Relaxed structures from a DFT study of an adlayer of C6H6 on Si-terminated TiSi(210) (axes b < c < a)

They can include metastable forms and reference structures, such as a clean host or a free molecule. Learned potentials proposed many of the starting structures, and made any amorphous part.

A slab (C18H18Si64Ti64), relaxed in rev-vdW-DF2 with the first 72 atoms held:
164
Lattice="13.9654 0 0 -0.3216 13.9617 0 0 0 27.5" pbc="T T F"
Si 6.966 1.031 6
Si 13.211 1.752 6
Si 3.394 4.522 6
Si 9.639 5.242 6
Si -0.178 8.012 6
Si 6.067 8.733 6
Si 10.216 11.503 6
Si 2.496 12.223 6
Ti 4.547 0.161 6.142
Ti 8.825 2.804 6.142
Ti 0.975 3.652 6.142
Ti 5.253 6.295 6.142
Ti 11.369 7.142 6.142
Ti 1.682 9.785 6.142
Ti 7.797 10.633 6.142
Ti 12.075 13.275 6.142
Ti 1.365 0.478 6.636
Ti 5.644 3.121 6.636
Ti 11.759 3.969 6.636
Ti 2.072 6.612 6.636
Ti 8.187 7.459 6.636
Ti 12.466 10.102 6.636
Ti 4.616 10.95 6.636
Ti 8.894 13.593 6.636
Si 10.945 1.531 6.778
Si 3.225 2.251 6.778
Si 7.373 5.021 6.778
Si 13.618 5.742 6.778
Si 3.802 8.511 6.778
Si 10.047 9.232 6.778
Si 0.23 12.002 6.778
Si 6.475 12.723 6.778
Si 1.505 2.589 8.426
Si 7.75 3.309 8.426
Si 11.899 6.079 8.426
Si 4.179 6.8 8.426
Si 8.327 9.57 8.426
Si 0.607 10.29 8.426
Si 4.755 13.06 8.426
Si 11.001 13.781 8.426
Ti 6.936 0.871 8.568
Ti 13.052 1.719 8.568
Ti 3.365 4.362 8.568
Ti 9.48 5.209 8.568
Ti 13.758 7.852 8.568
Ti 5.908 8.7 8.568
Ti 10.186 11.343 8.568
Ti 2.336 12.19 8.568
Ti 3.755 1.188 9.062
Ti 9.87 2.036 9.062
Ti 0.183 4.679 9.062
Ti 6.298 5.526 9.062
Ti 10.577 8.169 9.062
Ti 2.727 9.017 9.062
Ti 7.005 11.66 9.062
Ti 13.12 12.507 9.062
Si 1.336 0.318 9.204
Si 5.484 3.088 9.204
Si 11.73 3.809 9.204
Si 1.913 6.579 9.204
Si 8.158 7.299 9.204
Si 12.306 10.069 9.204
Si 4.586 10.79 9.204
Si 8.735 13.559 9.204
Si 13.582 0.656 10.852
Si 5.862 1.377 10.852
Si 10.01 4.146 10.852
Si 2.29 4.867 10.852
Si 6.438 7.637 10.852
Si 12.683 8.357 10.852
Si 2.866 11.127 10.852
Si 9.112 11.848 10.852
Ti 1.477 2.421 11.046
Ti 7.58 3.281 11.038
Ti 11.875 5.906 11.035
Ti 4.007 6.771 11.04
Ti 8.298 9.4 11.047
Ti 0.436 10.261 11.034
Ti 4.733 12.887 11.032
Ti 10.835 13.744 11.042
Ti 7.977 0.104 11.493
Ti 12.26 2.744 11.506
Ti 4.405 3.589 11.515
Ti 8.685 6.228 11.512
Ti 0.832 7.088 11.498
Ti 5.113 9.726 11.508
Ti 11.23 10.569 11.507
Ti 1.549 13.212 11.499
Si 3.634 1.116 11.618
Si 9.801 1.908 11.617
Si 6.225 5.4 11.629
Si 10.453 8.091 11.622
Si 2.655 8.894 11.618
Si 0.053 4.617 11.662
Si 6.874 11.595 11.659
Si 13.062 12.372 11.658
Ti 10.002 4.009 13.347
Ti 12.554 8.336 13.346
Ti 2.855 10.998 13.343
Ti 13.575 0.529 13.355
Ti 5.742 1.364 13.35
Ti 2.172 4.851 13.359
Ti 6.432 7.505 13.356
Ti 8.992 11.826 13.353
Si 8.191 2.195 13.524
Si 0.382 2.996 13.528
Si 4.62 5.681 13.536
Si 10.777 6.475 13.502
Si 1.034 9.184 13.499
Si 7.198 9.977 13.53
Si 11.438 12.658 13.523
Si 3.64 13.464 13.485
Ti 10.432 0.815 13.749
Ti 2.536 1.723 13.755
Ti 6.863 4.312 13.769
Ti 3.283 7.798 13.752
Ti 9.344 8.69 13.758
Ti 12.933 5.213 13.884
Ti 13.689 11.306 13.879
Ti 5.787 12.196 13.879
Si 7.668 13.883 14.14
Si 12.072 2.689 14.164
Si 4.393 3.403 14.2
Si 8.51 6.201 14.193
Si 0.838 6.912 14.151
Si 4.922 9.675 14.168
Si 11.184 10.373 14.163
Si 1.381 13.216 14.153
H 13.465 10.063 16.2
H 4.442 11.962 16.201
H 11.609 4.918 16.275
H 4.727 0.456 16.637
H 13.68 3.569 16.605
C -0.108 10.991 16.637
H 11.944 11.996 16.581
C 5.333 12.462 16.6
C 12.519 5.394 16.659
H 6.495 10.64 16.691
H 1.904 10.222 16.845
C 13.675 4.63 16.866
H 11.596 7.341 16.859
C 6.48 11.713 16.893
C 12.995 12.071 16.867
C 5.299 13.837 16.88
C 12.499 6.749 17.027
C 1.236 11.066 17.034
C 0.846 5.221 17.432
C 6.726 0.493 17.462
C 7.591 12.34 17.468
C 13.48 13.232 17.479
H 13.135 0.12 17.641
H 1.754 4.63 17.574
C 13.623 7.325 17.614
H 6.705 1.564 17.672
H 8.489 11.76 17.687
C 1.708 12.215 17.667
C 0.815 6.562 17.808
C 7.549 13.705 17.752
H 13.605 8.373 17.919
C 0.848 13.299 17.878
H 2.749 12.275 17.988
H 8.74 0.232 18.196
H 1.7 7.023 18.254
H 1.548 0.241 18.36

A slab (C18H18Si64Ti64), relaxed in rev-vdW-DF2 with the first 72 atoms held:
164
Lattice="13.9654 0 0 -0.3216 13.9617 0 0 0 27.5" pbc="T T F"
Si 6.966 1.031 6
Si 13.211 1.752 6
Si 3.394 4.522 6
Si 9.639 5.242 6
Si -0.178 8.012 6
Si 6.067 8.733 6
Si 10.216 11.503 6
Si 2.496 12.223 6
Ti 4.547 0.161 6.142
Ti 8.825 2.804 6.142
Ti 0.975 3.652 6.142
Ti 5.253 6.295 6.142
Ti 11.369 7.142 6.142
Ti 1.682 9.785 6.142
Ti 7.797 10.633 6.142
Ti 12.075 13.275 6.142
Ti 1.365 0.478 6.636
Ti 5.644 3.121 6.636
Ti 11.759 3.969 6.636
Ti 2.072 6.612 6.636
Ti 8.187 7.459 6.636
Ti 12.466 10.102 6.636
Ti 4.616 10.95 6.636
Ti 8.894 13.593 6.636
Si 10.945 1.531 6.778
Si 3.225 2.251 6.778
Si 7.373 5.021 6.778
Si 13.618 5.742 6.778
Si 3.802 8.511 6.778
Si 10.047 9.232 6.778
Si 0.23 12.002 6.778
Si 6.475 12.723 6.778
Si 1.505 2.589 8.426
Si 7.75 3.309 8.426
Si 11.899 6.079 8.426
Si 4.179 6.8 8.426
Si 8.327 9.57 8.426
Si 0.607 10.29 8.426
Si 4.755 13.06 8.426
Si 11.001 13.781 8.426
Ti 6.936 0.871 8.568
Ti 13.052 1.719 8.568
Ti 3.365 4.362 8.568
Ti 9.48 5.209 8.568
Ti 13.758 7.852 8.568
Ti 5.908 8.7 8.568
Ti 10.186 11.343 8.568
Ti 2.336 12.19 8.568
Ti 3.755 1.188 9.062
Ti 9.87 2.036 9.062
Ti 0.183 4.679 9.062
Ti 6.298 5.526 9.062
Ti 10.577 8.169 9.062
Ti 2.727 9.017 9.062
Ti 7.005 11.66 9.062
Ti 13.12 12.507 9.062
Si 1.336 0.318 9.204
Si 5.484 3.088 9.204
Si 11.73 3.809 9.204
Si 1.913 6.579 9.204
Si 8.158 7.299 9.204
Si 12.306 10.069 9.204
Si 4.586 10.79 9.204
Si 8.735 13.559 9.204
Si 13.582 0.656 10.852
Si 5.862 1.377 10.852
Si 10.01 4.146 10.852
Si 2.29 4.867 10.852
Si 6.438 7.637 10.852
Si 12.683 8.357 10.852
Si 2.866 11.127 10.852
Si 9.112 11.848 10.852
Ti 1.477 2.421 11.047
Ti 7.58 3.281 11.038
Ti 11.875 5.906 11.034
Ti 4.006 6.771 11.04
Ti 8.297 9.4 11.046
Ti 0.436 10.262 11.033
Ti 4.732 12.887 11.031
Ti 10.836 13.744 11.043
Ti 7.977 0.104 11.493
Ti 12.26 2.744 11.506
Ti 4.405 3.589 11.514
Ti 8.684 6.229 11.51
Ti 0.832 7.087 11.5
Ti 5.113 9.726 11.508
Ti 11.23 10.57 11.508
Ti 1.549 13.212 11.5
Si 3.633 1.116 11.618
Si 9.801 1.908 11.616
Si 6.225 5.4 11.628
Si 10.452 8.091 11.62
Si 2.655 8.893 11.617
Si 0.053 4.616 11.662
Si 6.874 11.595 11.66
Si 13.062 12.372 11.659
Ti 10.001 4.009 13.346
Ti 12.552 8.332 13.348
Ti 2.852 10.997 13.344
Ti 13.576 0.531 13.355
Ti 5.742 1.363 13.35
Ti 2.172 4.853 13.358
Ti 6.432 7.506 13.355
Ti 8.993 11.826 13.353
Si 8.191 2.195 13.523
Si 0.383 2.999 13.534
Si 4.62 5.681 13.536
Si 10.772 6.475 13.491
Si 1.033 9.178 13.49
Si 7.197 9.977 13.53
Si 11.441 12.658 13.527
Si 3.639 13.464 13.483
Ti 10.432 0.814 13.75
Ti 2.536 1.723 13.756
Ti 6.863 4.312 13.769
Ti 3.282 7.796 13.75
Ti 9.342 8.69 13.754
Ti 12.926 5.214 13.882
Ti 13.692 11.302 13.881
Ti 5.787 12.197 13.88
Si 7.669 13.883 14.139
Si 12.072 2.689 14.164
Si 4.394 3.403 14.199
Si 8.51 6.202 14.193
Si 0.833 6.91 14.164
Si 4.92 9.674 14.168
Si 11.183 10.373 14.166
Si 1.381 13.216 14.158
H 13.431 10.02 16.134
H 4.48 11.951 16.177
H 11.356 4.869 16.274
H 4.714 0.44 16.617
H 13.581 3.793 16.591
C -0.054 10.891 16.599
H 12.104 12.079 16.589
C 5.359 12.466 16.584
C 12.196 5.454 16.658
H 6.552 10.664 16.685
H 1.871 9.92 16.769
C 13.443 4.845 16.851
H 11.031 7.262 16.877
C 6.515 11.736 16.889
C 13.158 12.04 16.873
C 5.296 13.839 16.866
C 12.004 6.792 17.034
C 1.29 10.818 16.993
C 0.53 5.576 17.418
C 6.706 0.514 17.46
C 7.608 12.383 17.475
C -0.21 13.123 17.526
H 1.507 5.106 17.551
C 13.045 7.504 17.623
H 13.498 0.066 17.722
H 6.663 1.584 17.671
H 8.516 11.82 17.703
C 1.871 11.888 17.669
C 0.327 6.896 17.81
C 7.54 13.747 17.759
H 12.891 8.537 17.939
C 1.123 13.043 17.923
H 2.912 11.832 17.993
H 8.718 0.288 18.211
H 1.144 7.463 18.261
H 1.59 13.885 18.439

A slab (C24H24Si64Ti64), relaxed in rev-vdW-DF2 with the first 72 atoms held:
176
Lattice="13.9654 0 0 -0.3216 13.9617 0 0 0 27.5" pbc="T T F"
Si 6.966 1.031 6
Si 13.211 1.752 6
Si 3.394 4.522 6
Si 9.639 5.242 6
Si -0.178 8.012 6
Si 6.067 8.733 6
Si 10.216 11.503 6
Si 2.496 12.223 6
Ti 4.547 0.161 6.142
Ti 8.825 2.804 6.142
Ti 0.975 3.652 6.142
Ti 5.253 6.295 6.142
Ti 11.369 7.142 6.142
Ti 1.682 9.785 6.142
Ti 7.797 10.633 6.142
Ti 12.075 13.275 6.142
Ti 1.365 0.478 6.636
Ti 5.644 3.121 6.636
Ti 11.759 3.969 6.636
Ti 2.072 6.612 6.636
Ti 8.187 7.459 6.636
Ti 12.466 10.102 6.636
Ti 4.616 10.95 6.636
Ti 8.894 13.593 6.636
Si 10.945 1.531 6.778
Si 3.225 2.251 6.778
Si 7.373 5.021 6.778
Si 13.618 5.742 6.778
Si 3.802 8.511 6.778
Si 10.047 9.232 6.778
Si 0.23 12.002 6.778
Si 6.475 12.723 6.778
Si 1.505 2.589 8.426
Si 7.75 3.309 8.426
Si 11.899 6.079 8.426
Si 4.179 6.8 8.426
Si 8.327 9.57 8.426
Si 0.607 10.29 8.426
Si 4.755 13.06 8.426
Si 11.001 13.781 8.426
Ti 6.936 0.871 8.568
Ti 13.052 1.719 8.568
Ti 3.365 4.362 8.568
Ti 9.48 5.209 8.568
Ti 13.758 7.852 8.568
Ti 5.908 8.7 8.568
Ti 10.186 11.343 8.568
Ti 2.336 12.19 8.568
Ti 3.755 1.188 9.062
Ti 9.87 2.036 9.062
Ti 0.183 4.679 9.062
Ti 6.298 5.526 9.062
Ti 10.577 8.169 9.062
Ti 2.727 9.017 9.062
Ti 7.005 11.66 9.062
Ti 13.12 12.507 9.062
Si 1.336 0.318 9.204
Si 5.484 3.088 9.204
Si 11.73 3.809 9.204
Si 1.913 6.579 9.204
Si 8.158 7.299 9.204
Si 12.306 10.069 9.204
Si 4.586 10.79 9.204
Si 8.735 13.559 9.204
Si 13.582 0.656 10.852
Si 5.862 1.377 10.852
Si 10.01 4.146 10.852
Si 2.29 4.867 10.852
Si 6.438 7.637 10.852
Si 12.683 8.357 10.852
Si 2.866 11.127 10.852
Si 9.112 11.848 10.852
Ti 1.475 2.421 11.044
Ti 7.579 3.281 11.033
Ti 11.874 5.908 11.034
Ti 4.011 6.766 11.044
Ti 8.297 9.402 11.044
Ti 0.436 10.262 11.034
Ti 4.731 12.888 11.033
Ti 10.833 13.747 11.044
Ti 7.975 0.106 11.501
Ti 12.257 2.745 11.508
Ti 4.409 3.591 11.509
Ti 8.692 6.23 11.499
Ti 0.832 7.088 11.498
Ti 5.114 9.726 11.508
Ti 11.23 10.572 11.508
Ti 1.548 13.212 11.499
Si 3.631 1.115 11.616
Si 9.799 1.911 11.617
Si 10.454 8.096 11.617
Si 2.656 8.892 11.617
Si 0.051 4.616 11.658
Si 6.239 5.393 11.658
Si 6.873 11.597 11.658
Si 13.06 12.374 11.658
Ti 5.732 1.362 13.345
Ti 9.998 4.017 13.344
Ti 12.554 8.344 13.344
Ti 2.855 10.997 13.343
Ti 13.571 0.532 13.356
Ti 2.166 4.854 13.356
Ti 6.428 7.514 13.356
Ti 8.988 11.836 13.355
Si 8.179 2.202 13.495
Si 0.377 2.999 13.527
Si 4.615 5.683 13.529
Si 10.784 6.482 13.498
Si 1.035 9.186 13.499
Si 7.2 9.981 13.53
Si 11.436 12.663 13.526
Si 3.638 13.463 13.493
Ti 10.426 0.818 13.75
Ti 2.524 1.717 13.749
Ti 3.283 7.8 13.751
Ti 9.347 8.697 13.751
Ti 6.865 4.323 13.876
Ti 12.934 5.217 13.875
Ti 13.685 11.306 13.876
Ti 5.787 12.199 13.876
Si 12.066 2.694 14.168
Si 4.361 3.399 14.169
Si 8.52 6.232 14.153
Si 0.838 6.917 14.15
Si 4.923 9.674 14.168
Si 11.183 10.379 14.166
Si 1.376 13.213 14.154
Si 7.658 13.897 14.159
H 6.573 3.082 16.172
H 11.709 4.934 16.189
H 13.447 10.057 16.197
H 4.495 11.874 16.183
H 13.737 3.548 16.6
C 7.05 3.965 16.619
H 5.229 5.132 16.607
C 12.606 5.392 16.626
H 6.591 10.606 16.623
C -0.111 10.976 16.638
H 11.958 12.013 16.589
C 5.359 12.382 16.631
H 4.67 0.327 16.778
H 8.99 3.022 16.773
H 11.706 7.352 16.793
H 1.89 10.175 16.832
C 13.739 4.606 16.874
C 6.286 5.11 16.882
C 6.53 11.661 16.896
C 13.011 12.068 16.874
C 8.401 3.917 16.991
C 12.591 6.744 17
C 1.236 11.029 17.029
C 5.263 13.732 17
C 0.895 5.176 17.485
C 6.879 6.211 17.509
C 7.608 12.294 17.524
C 13.516 13.219 17.489
C 6.651 0.388 17.648
C 8.98 5.008 17.637
C 13.703 7.301 17.63
H 13.186 0.117 17.654
H 1.787 4.57 17.661
H 6.291 7.112 17.697
H 8.528 11.74 17.715
C 1.728 12.167 17.665
H 6.578 1.435 17.95
H 10.029 4.974 17.939
C 8.22 6.156 17.885
C 0.873 6.518 17.862
H 13.694 8.35 17.931
C 0.887 13.264 17.884
C 7.503 13.632 17.9
H 2.772 12.211 17.98
H 1.748 6.962 18.341
H 1.602 0.199 18.366
H 8.665 0.163 18.395
H 8.682 7.015 18.376

A slab (C24H24Si64Ti64), relaxed in rev-vdW-DF2 with the first 72 atoms held:
176
Lattice="13.9654 0 0 -0.3216 13.9617 0 0 0 27.5" pbc="T T F"
Si 6.966 1.031 6
Si 13.211 1.752 6
Si 3.394 4.522 6
Si 9.639 5.242 6
Si -0.178 8.012 6
Si 6.067 8.733 6
Si 10.216 11.503 6
Si 2.496 12.223 6
Ti 4.547 0.161 6.142
Ti 8.825 2.804 6.142
Ti 0.975 3.652 6.142
Ti 5.253 6.295 6.142
Ti 11.369 7.142 6.142
Ti 1.682 9.785 6.142
Ti 7.797 10.633 6.142
Ti 12.075 13.275 6.142
Ti 1.365 0.478 6.636
Ti 5.644 3.121 6.636
Ti 11.759 3.969 6.636
Ti 2.072 6.612 6.636
Ti 8.187 7.459 6.636
Ti 12.466 10.102 6.636
Ti 4.616 10.95 6.636
Ti 8.894 13.593 6.636
Si 10.945 1.531 6.778
Si 3.225 2.251 6.778
Si 7.373 5.021 6.778
Si 13.618 5.742 6.778
Si 3.802 8.511 6.778
Si 10.047 9.232 6.778
Si 0.23 12.002 6.778
Si 6.475 12.723 6.778
Si 1.505 2.589 8.426
Si 7.75 3.309 8.426
Si 11.899 6.079 8.426
Si 4.179 6.8 8.426
Si 8.327 9.57 8.426
Si 0.607 10.29 8.426
Si 4.755 13.06 8.426
Si 11.001 13.781 8.426
Ti 6.936 0.871 8.568
Ti 13.052 1.719 8.568
Ti 3.365 4.362 8.568
Ti 9.48 5.209 8.568
Ti 13.758 7.852 8.568
Ti 5.908 8.7 8.568
Ti 10.186 11.343 8.568
Ti 2.336 12.19 8.568
Ti 3.755 1.188 9.062
Ti 9.87 2.036 9.062
Ti 0.183 4.679 9.062
Ti 6.298 5.526 9.062
Ti 10.577 8.169 9.062
Ti 2.727 9.017 9.062
Ti 7.005 11.66 9.062
Ti 13.12 12.507 9.062
Si 1.336 0.318 9.204
Si 5.484 3.088 9.204
Si 11.73 3.809 9.204
Si 1.913 6.579 9.204
Si 8.158 7.299 9.204
Si 12.306 10.069 9.204
Si 4.586 10.79 9.204
Si 8.735 13.559 9.204
Si 13.582 0.656 10.852
Si 5.862 1.377 10.852
Si 10.01 4.146 10.852
Si 2.29 4.867 10.852
Si 6.438 7.637 10.852
Si 12.683 8.357 10.852
Si 2.866 11.127 10.852
Si 9.112 11.848 10.852
Ti 1.475 2.421 11.044
Ti 7.579 3.281 11.032
Ti 11.875 5.907 11.033
Ti 4.012 6.766 11.045
Ti 8.297 9.402 11.044
Ti 0.436 10.262 11.033
Ti 4.731 12.889 11.033
Ti 10.834 13.746 11.044
Ti 7.976 0.106 11.501
Ti 12.258 2.745 11.509
Ti 4.408 3.592 11.509
Ti 8.691 6.23 11.501
Ti 0.832 7.087 11.5
Ti 5.114 9.725 11.508
Ti 11.23 10.572 11.508
Ti 1.548 13.212 11.5
Si 3.631 1.115 11.616
Si 9.8 1.911 11.616
Si 10.454 8.095 11.617
Si 2.657 8.892 11.616
Si 0.051 4.616 11.658
Si 6.239 5.393 11.659
Si 6.873 11.597 11.659
Si 13.061 12.374 11.658
Ti 5.731 1.361 13.344
Ti 9.996 4.016 13.346
Ti 12.554 8.341 13.344
Ti 2.854 10.997 13.343
Ti 13.573 0.532 13.355
Ti 2.167 4.856 13.355
Ti 6.43 7.514 13.355
Ti 8.989 11.836 13.356
Si 8.178 2.199 13.489
Si 0.378 3.001 13.531
Si 4.618 5.683 13.534
Si 10.781 6.481 13.493
Si 1.036 9.183 13.492
Si 7.2 9.982 13.529
Si 11.439 12.662 13.528
Si 3.638 13.463 13.491
Ti 10.427 0.817 13.748
Ti 2.524 1.716 13.75
Ti 3.283 7.799 13.75
Ti 9.346 8.697 13.75
Ti 6.866 4.319 13.875
Ti 12.932 5.218 13.876
Ti 13.688 11.303 13.876
Ti 5.787 12.199 13.877
Si 12.067 2.691 14.168
Si 4.359 3.4 14.168
Si 8.52 6.23 14.16
Si 0.837 6.918 14.156
Si 4.923 9.673 14.166
Si 11.183 10.379 14.167
Si 1.378 13.212 14.159
Si 7.658 13.897 14.162
H 6.454 3.058 16.171
H 11.75 4.808 16.157
H 13.438 10.026 16.156
H 4.475 11.901 16.159
H -0.037 3.696 16.622
C 7.048 3.865 16.619
H 5.395 5.259 16.648
C 12.569 5.377 16.615
H 6.56 10.608 16.587
C -0.066 10.906 16.621
H 12.074 12.065 16.58
C 5.34 12.393 16.621
H 8.851 2.677 16.726
H 4.659 0.338 16.809
H 11.417 7.201 16.75
H 1.873 9.968 16.816
C 13.784 4.743 16.898
C 6.442 5.094 16.909
C 6.504 11.659 16.879
C 13.125 12.045 16.876
C 8.388 3.638 16.966
C 12.368 6.715 16.984
C 1.276 10.859 17.027
C 5.248 13.735 17.021
C 0.837 5.451 17.544
C 7.18 6.097 17.547
C 7.583 12.272 17.526
C -0.265 13.145 17.522
C 9.111 4.632 17.621
C 13.377 7.409 17.649
H 13.427 0.081 17.701
C 6.636 0.369 17.69
H 1.794 4.966 17.747
H 8.499 11.708 17.711
C 1.835 11.946 17.695
H 6.717 7.063 17.76
H 10.15 4.456 17.908
C 8.508 5.862 17.904
C 0.63 6.778 17.918
C 1.065 13.091 17.931
C 7.484 13.601 17.932
H 6.566 1.408 18.017
H 13.223 8.446 17.951
H 2.874 11.912 18.026
H 8.645 0.116 18.443
H 9.082 6.643 18.407
H 1.424 7.33 18.426
H 1.512 13.948 18.44

A slab (C24H24Si64Ti64), relaxed in rev-vdW-DF2 with the first 72 atoms held:
176
Lattice="13.9654 0 0 -0.3216 13.9617 0 0 0 27.5" pbc="T T F"
Si 6.966 1.031 6
Si 13.211 1.752 6
Si 3.394 4.522 6
Si 9.639 5.242 6
Si -0.178 8.012 6
Si 6.067 8.733 6
Si 10.216 11.503 6
Si 2.496 12.223 6
Ti 4.547 0.161 6.142
Ti 8.825 2.804 6.142
Ti 0.975 3.652 6.142
Ti 5.253 6.295 6.142
Ti 11.369 7.142 6.142
Ti 1.682 9.785 6.142
Ti 7.797 10.633 6.142
Ti 12.075 13.275 6.142
Ti 1.365 0.478 6.636
Ti 5.644 3.121 6.636
Ti 11.759 3.969 6.636
Ti 2.072 6.612 6.636
Ti 8.187 7.459 6.636
Ti 12.466 10.102 6.636
Ti 4.616 10.95 6.636
Ti 8.894 13.593 6.636
Si 10.945 1.531 6.778
Si 3.225 2.251 6.778
Si 7.373 5.021 6.778
Si 13.618 5.742 6.778
Si 3.802 8.511 6.778
Si 10.047 9.232 6.778
Si 0.23 12.002 6.778
Si 6.475 12.723 6.778
Si 1.505 2.589 8.426
Si 7.75 3.309 8.426
Si 11.899 6.079 8.426
Si 4.179 6.8 8.426
Si 8.327 9.57 8.426
Si 0.607 10.29 8.426
Si 4.755 13.06 8.426
Si 11.001 13.781 8.426
Ti 6.936 0.871 8.568
Ti 13.052 1.719 8.568
Ti 3.365 4.362 8.568
Ti 9.48 5.209 8.568
Ti 13.758 7.852 8.568
Ti 5.908 8.7 8.568
Ti 10.186 11.343 8.568
Ti 2.336 12.19 8.568
Ti 3.755 1.188 9.062
Ti 9.87 2.036 9.062
Ti 0.183 4.679 9.062
Ti 6.298 5.526 9.062
Ti 10.577 8.169 9.062
Ti 2.727 9.017 9.062
Ti 7.005 11.66 9.062
Ti 13.12 12.507 9.062
Si 1.336 0.318 9.204
Si 5.484 3.088 9.204
Si 11.73 3.809 9.204
Si 1.913 6.579 9.204
Si 8.158 7.299 9.204
Si 12.306 10.069 9.204
Si 4.586 10.79 9.204
Si 8.735 13.559 9.204
Si 13.582 0.656 10.852
Si 5.862 1.377 10.852
Si 10.01 4.146 10.852
Si 2.29 4.867 10.852
Si 6.438 7.637 10.852
Si 12.683 8.357 10.852
Si 2.866 11.127 10.852
Si 9.112 11.848 10.852
Ti 1.476 2.423 11.044
Ti 7.585 3.277 11.045
Ti 11.872 5.908 11.031
Ti 4.008 6.769 11.031
Ti 8.298 9.404 11.045
Ti 0.442 10.257 11.045
Ti 4.729 12.889 11.031
Ti 10.83 13.75 11.031
Ti 7.982 0.109 11.496
Ti 12.266 2.747 11.497
Ti 4.403 3.59 11.514
Ti 8.685 6.23 11.514
Ti 0.838 7.09 11.497
Ti 5.122 9.727 11.497
Ti 11.225 10.571 11.514
Ti 1.541 13.211 11.514
Si 3.629 1.116 11.622
Si 6.229 5.399 11.622
Si 10.451 8.097 11.622
Si 13.051 12.38 11.622
Si 9.813 1.903 11.653
Si 0.052 4.619 11.653
Si 2.67 8.884 11.653
Si 6.874 11.599 11.653
Ti 9.995 4.021 13.346
Ti 2.165 4.849 13.346
Ti 2.852 11.002 13.346
Ti 8.987 11.83 13.346
Ti 13.575 0.529 13.353
Ti 5.735 1.367 13.353
Ti 6.432 7.51 13.353
Ti 12.557 8.348 13.353
Si 8.189 2.199 13.528
Si 0.384 3.001 13.526
Si 4.612 5.681 13.485
Si 10.77 6.487 13.485
Si 1.046 9.179 13.527
Si 7.206 9.982 13.528
Si 11.434 12.661 13.485
Si 3.626 13.468 13.486
Ti 2.532 1.725 13.763
Ti 6.863 4.317 13.764
Ti 9.355 8.706 13.764
Ti 13.685 11.297 13.763
Ti 10.436 0.816 13.866
Ti 12.917 5.216 13.867
Ti 3.293 7.798 13.867
Ti 5.773 12.197 13.867
Si 12.081 2.713 14.135
Si 0.809 6.905 14.135
Si 4.938 9.693 14.134
Si 7.63 13.885 14.134
Si 4.388 3.415 14.201
Si 8.51 6.21 14.201
Si 11.21 10.396 14.201
Si 1.366 13.191 14.201
H 11.631 4.858 16.047
H 2.945 6.498 16.059
H 4.508 11.796 16.062
H 9.741 13.509 16.051
H 4.224 0.183 16.615
C 10.696 0.282 16.567
H 13.852 3.895 16.623
C 12.379 5.475 16.565
H 5.313 5.982 16.622
C 3.564 7.25 16.568
H 11.104 7.219 16.636
H 1.978 8.717 16.642
C 5.235 12.444 16.572
H 12.097 12.941 16.614
H 9.139 1.78 16.65
H 6.759 10.915 16.657
C 10.162 1.523 16.935
C 13.614 4.919 16.918
C 12.062 6.789 16.937
C 4.883 6.94 16.925
C 3.007 8.483 16.926
C 6.486 11.934 16.937
C 4.875 13.753 16.922
C 11.687 13.905 16.923
C 6.075 0.576 17.665
C 12.773 0.832 17.676
C 10.934 2.412 17.691
C 0.554 5.669 17.676
C 12.966 7.531 17.693
C 5.631 7.849 17.67
C 3.761 9.392 17.674
C 7.364 12.725 17.684
H 5.797 1.595 17.941
H 13.795 0.569 17.958
H 10.523 3.38 17.985
H 1.517 5.24 17.959
H 6.658 7.608 17.953
H 12.72 8.553 17.989
H 3.331 10.354 17.962
H 8.34 12.333 17.978
C 7.313 0.055 18.055
C 12.228 2.059 18.069
C 0.222 6.964 18.073
C 5.063 9.068 18.054
H 7.997 0.665 18.648
H 5.643 9.775 18.649
H 12.823 2.749 18.669
H 0.925 7.541 18.676
